Relaxed structures: Fm-3m ZrO2(110) on Fm-3m MgSe(100)

5 cells of ZrO2(110) on 6 of MgSe(100), with [1-11] along [01-3]; the film is strained by +1.8% and −4.0% in the plane and +2.2% along its normal. The learned potential PET-MAD placed the film on the substrate, for up to three pairs of terminations. DFT then relaxed up to 6 Å on each side of the interface, with the rest of the substrate held and the rest of the film rigid, and the same atoms of each slab alone.

The interface (42 Mg, 110 O, 42 Se and 55 Zr atoms), relaxed in r2SCAN+rVV10:
249
Lattice="3.8544 7.7089 0 -7.7089 7.7089 0 0 0 51.2" pbc="T T F"
Se -1.921 1.92 6.624
Se -5.775 5.774 6.624
Se -1.921 5.774 6.624
Se 1.933 5.774 6.624
Se -5.775 9.629 6.624
Se -1.921 9.629 6.624
Mg -3.849 3.851 6.837
Mg 0.005 3.851 6.837
Mg -7.704 7.705 6.837
Mg -3.849 7.705 6.837
Mg 0.005 7.705 6.837
Mg -3.849 11.559 6.837
Mg -1.926 1.928 9.361
Mg -5.781 5.783 9.361
Mg -1.926 5.783 9.361
Mg 1.928 5.783 9.361
Mg -5.781 9.637 9.361
Mg -1.926 9.637 9.361
Se -0.002 3.852 9.467
Se -3.856 7.706 9.467
Se -0.002 7.706 9.467
Se 3.853 7.706 9.467
Se -3.856 11.561 9.467
Se -0.002 11.561 9.467
Mg 0 0 12.155
Se -1.927 1.927 12.155
Mg -3.854 3.854 12.155
Mg 0 3.854 12.155
Se -5.782 5.782 12.155
Se -1.927 5.782 12.155
Se 1.927 5.782 12.155
Mg -3.854 7.709 12.155
Mg 0 7.709 12.155
Se -5.782 9.636 12.155
Se -1.927 9.636 12.155
Mg -3.854 11.563 12.155
Se 0 0 14.881
Mg -1.927 1.927 14.881
Se -3.854 3.854 14.881
Se 0 3.854 14.881
Mg -5.782 5.782 14.881
Mg -1.927 5.782 14.881
Mg 1.927 5.782 14.881
Se -3.854 7.709 14.881
Se 0 7.709 14.881
Mg -5.782 9.636 14.881
Mg -1.927 9.636 14.881
Se -3.854 11.563 14.881
Mg 0 0 17.606
Se -1.927 1.927 17.606
Mg -3.854 3.854 17.606
Mg 0 3.854 17.606
Se -5.782 5.782 17.606
Se -1.927 5.782 17.606
Se 1.927 5.782 17.606
Mg -3.854 7.709 17.606
Mg 0 7.709 17.606
Se -5.782 9.636 17.606
Se -1.927 9.636 17.606
Mg -3.854 11.563 17.606
Se -7.684 7.694 20.239
Se -0.003 3.842 20.284
Mg -1.912 5.727 20.346
Mg 1.824 5.709 20.306
Se -3.857 7.724 20.323
Se -0.014 7.736 20.317
Mg -5.767 9.713 20.333
Mg -1.831 1.951 20.356
Se -3.821 3.837 20.382
Mg -1.965 9.722 20.383
Se -3.893 11.602 20.375
Mg -1.933 13.434 20.405
Mg 3.638 7.387 22.714
Mg -3.896 7.66 22.907
Mg -0.123 7.781 22.879
Se -1.594 1.788 23.142
Mg -3.576 3.58 23.097
Se -1.83 9.709 23.136
Se -2.075 13.562 23.132
Se -2.112 5.816 23.173
Se 1.553 5.767 23.189
Se -5.465 9.706 23.28
Mg -3.998 11.855 23.528
Mg 0.185 3.506 24.242
O 0.28 11.244 25.095
O -3.832 11.652 25.587
O -0.317 4.781 25.749
O 0.628 2.436 25.92
Zr -2.499 5.158 25.937
O 2.758 6.333 25.939
O -1.432 7.082 25.945
Zr -1.64 11.193 25.868
O -5.884 7.84 25.975
O -2.832 9.367 25.998
O -4.602 5.502 26.051
O 1.534 8.566 26.092
Zr -4.822 9.592 26.067
Zr 0.645 6.611 26.183
Zr -0.195 0.435 26.27
O -1.917 3.735 27.415
O -0.91 9.993 27.388
Zr -4.343 12.697 27.418
Zr 0.171 3.574 27.634
Zr -5.189 6.592 27.617
Zr -2.1 8.173 27.573
O 1.264 5.352 27.749
O -5.284 10.748 27.699
O -2.3 12.149 27.699
O -2.928 6.126 27.781
O -4.212 8.392 27.819
Zr 1.026 9.636 27.778
O -0.633 1.517 27.92
O 0.046 7.621 27.899
O -3.423 14.563 27.879
O -0.609 5.01 29.528
O -2.807 9.703 29.532
O 0.222 11.203 29.542
O 0.662 2.826 29.614
O -4.826 5.832 29.61
O -4.037 12.031 29.608
Zr -2.624 5.315 29.706
Zr 0.477 6.771 29.746
O -1.753 7.389 29.67
O -5.94 8.158 29.736
O 1.368 8.913 29.664
Zr -4.88 9.903 29.673
Zr -1.854 11.478 29.699
Zr -0.245 0.588 29.765
O 2.492 6.622 29.765
O -0.816 1.724 31.493
Zr 0.138 3.669 31.493
O -1.991 4.072 31.493
O 1.093 5.614 31.493
O -3.129 6.349 31.493
Zr -5.258 6.753 31.493
O -0.045 7.891 31.493
Zr -2.175 8.294 31.493
O -4.303 8.698 31.493
Zr 0.909 9.836 31.493
O -1.22 10.239 31.493
O -5.441 10.974 31.493
O -2.358 12.516 31.493
Zr -4.487 12.92 31.493
O -3.533 14.865 31.493
Zr -0.247 0.585 33.329
O 0.707 2.531 33.33
O -0.431 4.807 33.33
Zr -2.56 5.211 33.329
O -4.689 5.614 33.33
O 2.653 6.349 33.33
Zr 0.524 6.753 33.329
O -1.605 7.156 33.33
O -5.827 7.891 33.33
O 1.478 8.698 33.33
O -2.743 9.432 33.33
Zr -4.873 9.836 33.329
O 0.34 10.974 33.33
Zr -1.789 11.378 33.329
O -3.918 11.781 33.33
O -0.816 1.724 35.166
Zr 0.138 3.669 35.166
O -1.991 4.072 35.166
O 1.093 5.614 35.166
O -3.129 6.349 35.166
Zr -5.258 6.753 35.166
O -0.045 7.891 35.166
Zr -2.175 8.294 35.166
O -4.303 8.698 35.166
Zr 0.909 9.836 35.166
O -1.22 10.239 35.166
O -5.441 10.974 35.166
O -2.358 12.516 35.166
Zr -4.487 12.92 35.166
O -3.533 14.865 35.166
Zr -0.247 0.585 37.003
O 0.707 2.531 37.003
O -0.431 4.807 37.003
Zr -2.56 5.211 37.003
O -4.689 5.614 37.003
O 2.653 6.349 37.003
Zr 0.524 6.753 37.003
O -1.605 7.156 37.003
O -5.827 7.891 37.003
O 1.478 8.698 37.003
O -2.743 9.432 37.003
Zr -4.873 9.836 37.003
O 0.34 10.974 37.003
Zr -1.789 11.378 37.003
O -3.918 11.781 37.003
O -0.816 1.724 38.84
Zr 0.138 3.669 38.839
O -1.991 4.072 38.84
O 1.093 5.614 38.84
O -3.129 6.349 38.84
Zr -5.258 6.753 38.839
O -0.045 7.891 38.84
Zr -2.175 8.294 38.839
O -4.303 8.698 38.84
Zr 0.909 9.836 38.839
O -1.22 10.239 38.84
O -5.441 10.974 38.84
O -2.358 12.516 38.84
Zr -4.487 12.92 38.839
O -3.533 14.865 38.84
Zr -0.234 0.564 40.536
Zr -2.547 5.189 40.536
Zr 0.537 6.731 40.536
Zr -4.859 9.815 40.536
Zr -1.776 11.356 40.536
O 0.82 2.31 40.613
O -4.577 5.393 40.613
O -1.493 6.935 40.613
O 1.591 8.477 40.613
O -3.806 11.561 40.613
O -0.338 4.618 40.761
O 2.746 6.16 40.761
O -5.734 7.702 40.761
O -2.65 9.244 40.761
O 0.433 10.785 40.761
O 0.013 0.067 42.578
O -2.299 4.692 42.578
O 0.784 6.234 42.578
O -4.612 9.318 42.578
O -1.529 10.859 42.578
O -1.152 2.401 42.685
O 1.932 3.942 42.685
O -3.465 7.026 42.685
O -0.381 8.568 42.685
O -2.694 13.193 42.685
Zr -0.133 4.216 42.927
Zr -5.529 7.3 42.927
Zr -2.446 8.842 42.927
Zr 0.638 10.384 42.927
Zr -4.759 13.467 42.927
Zr -0.541 1.175 44.199
Zr -2.854 5.801 44.199
Zr 0.229 7.342 44.199
Zr -5.167 10.426 44.199
Zr -2.083 11.968 44.199
O -3.81 3.858 44.5
O -0.727 5.399 44.5
O 2.357 6.941 44.5
O -6.123 8.483 44.5
O -3.039 10.025 44.5
O 0.481 2.988 44.59
O -4.915 6.071 44.59
O -1.832 7.613 44.59
O 1.252 9.155 44.59
O -4.144 12.238 44.59

The strained slab of Fm-3m ZrO2(110) alone (110 O and 55 Zr atoms), relaxed in r2SCAN+rVV10:
165
Lattice="3.8544 7.7089 0 -7.7089 7.7089 0 0 0 32" pbc="T T F"
O 0.464 3.003 6.593
O -4.933 6.087 6.593
O -1.849 7.629 6.593
O 1.234 9.17 6.593
O -4.162 12.254 6.592
O -3.821 3.863 6.677
O -0.737 5.405 6.676
O 2.346 6.946 6.676
O -6.134 8.488 6.676
O -3.05 10.03 6.676
Zr -0.551 1.178 6.969
Zr -2.864 5.804 6.969
Zr 0.22 7.346 6.969
Zr -5.177 10.429 6.969
Zr -2.094 11.971 6.969
Zr -0.141 4.212 8.25
Zr -5.537 7.295 8.249
Zr -2.454 8.837 8.25
Zr 0.63 10.379 8.25
Zr -4.766 13.463 8.25
O -1.155 2.386 8.499
O 1.928 3.928 8.499
O -3.468 7.012 8.5
O -0.384 8.553 8.499
O -2.697 13.179 8.5
O 0.01 0.055 8.583
O -2.302 4.68 8.583
O 0.781 6.222 8.583
O -4.615 9.305 8.583
O -1.531 10.848 8.583
O -0.35 4.631 10.41
O 2.733 6.172 10.411
O -5.747 7.714 10.41
O -2.663 9.256 10.411
O 0.421 10.798 10.411
O 0.801 2.327 10.543
O -4.595 5.411 10.543
O -1.511 6.953 10.543
O 1.572 8.494 10.543
O -3.824 11.578 10.543
Zr -0.253 0.581 10.618
Zr -2.565 5.206 10.617
Zr 0.518 6.748 10.618
Zr -4.878 9.832 10.618
Zr -1.795 11.373 10.618
O -0.835 1.746 12.326
Zr 0.119 3.691 12.326
O -2.01 4.094 12.327
O 1.074 5.636 12.327
O -3.148 6.371 12.326
Zr -5.277 6.774 12.326
O -0.064 7.913 12.326
Zr -2.193 8.316 12.326
O -4.322 8.72 12.327
Zr 0.89 9.858 12.326
O -1.239 10.261 12.327
O -5.46 10.996 12.326
O -2.377 12.538 12.326
Zr -4.506 12.942 12.326
O -3.551 14.887 12.327
Zr -0.266 0.607 14.163
O 0.688 2.553 14.163
O -0.45 4.829 14.163
Zr -2.579 5.233 14.163
O -4.708 5.636 14.163
O 2.634 6.371 14.163
Zr 0.505 6.775 14.163
O -1.624 7.178 14.163
O -5.846 7.913 14.163
O 1.459 8.72 14.163
O -2.762 9.454 14.163
Zr -4.891 9.858 14.163
O 0.321 10.996 14.163
Zr -1.808 11.4 14.163
O -3.937 11.803 14.163
O -0.835 1.746 16
Zr 0.119 3.691 15.999
O -2.01 4.094 16
O 1.074 5.636 16
O -3.148 6.371 16
Zr -5.277 6.774 15.999
O -0.064 7.913 16
Zr -2.193 8.316 15.999
O -4.322 8.72 16
Zr 0.89 9.858 15.999
O -1.239 10.261 16
O -5.46 10.996 16
O -2.377 12.538 16
Zr -4.506 12.942 15.999
O -3.551 14.887 16
Zr -0.266 0.607 17.836
O 0.688 2.553 17.837
O -0.45 4.829 17.836
Zr -2.579 5.233 17.836
O -4.708 5.636 17.837
O 2.634 6.371 17.836
Zr 0.505 6.775 17.836
O -1.624 7.178 17.837
O -5.846 7.913 17.836
O 1.459 8.72 17.837
O -2.762 9.454 17.836
Zr -4.891 9.858 17.836
O 0.321 10.996 17.836
Zr -1.808 11.4 17.836
O -3.937 11.803 17.837
O -0.835 1.746 19.673
Zr 0.119 3.691 19.673
O -2.01 4.094 19.673
O 1.074 5.636 19.673
O -3.148 6.371 19.673
Zr -5.277 6.774 19.673
O -0.064 7.913 19.673
Zr -2.193 8.316 19.673
O -4.322 8.72 19.673
Zr 0.89 9.858 19.673
O -1.239 10.261 19.673
O -5.46 10.996 19.673
O -2.377 12.538 19.673
Zr -4.506 12.942 19.673
O -3.551 14.887 19.673
Zr -0.253 0.586 21.37
O 0.801 2.332 21.446
Zr -2.565 5.211 21.37
O -4.595 5.415 21.446
Zr 0.518 6.753 21.37
O -1.512 6.957 21.446
O 1.572 8.499 21.446
Zr -4.878 9.836 21.37
Zr -1.794 11.378 21.37
O -3.824 11.582 21.446
O -0.357 4.64 21.595
O 2.727 6.182 21.595
O -5.753 7.724 21.595
O -2.669 9.266 21.595
O 0.414 10.807 21.595
O -0.006 0.089 23.411
O -2.318 4.714 23.411
O 0.765 6.256 23.411
O -4.631 9.339 23.411
O -1.547 10.881 23.411
O -1.171 2.423 23.518
O 1.913 3.964 23.518
O -3.483 7.048 23.518
O -0.4 8.59 23.518
O -2.712 13.215 23.518
Zr -0.152 4.239 23.76
Zr -5.548 7.322 23.76
Zr -2.465 8.864 23.76
Zr 0.619 10.406 23.76
Zr -4.777 13.489 23.76
Zr -0.56 1.197 25.032
Zr -2.873 5.823 25.032
Zr 0.211 7.364 25.032
Zr -5.186 10.448 25.032
Zr -2.102 11.99 25.032
O -3.829 3.88 25.334
O -0.746 5.421 25.334
O 2.338 6.963 25.334
O -6.142 8.505 25.334
O -3.058 10.047 25.334
O 0.462 3.01 25.423
O -4.934 6.093 25.423
O -1.85 7.635 25.423
O 1.233 9.177 25.423
O -4.163 12.26 25.423
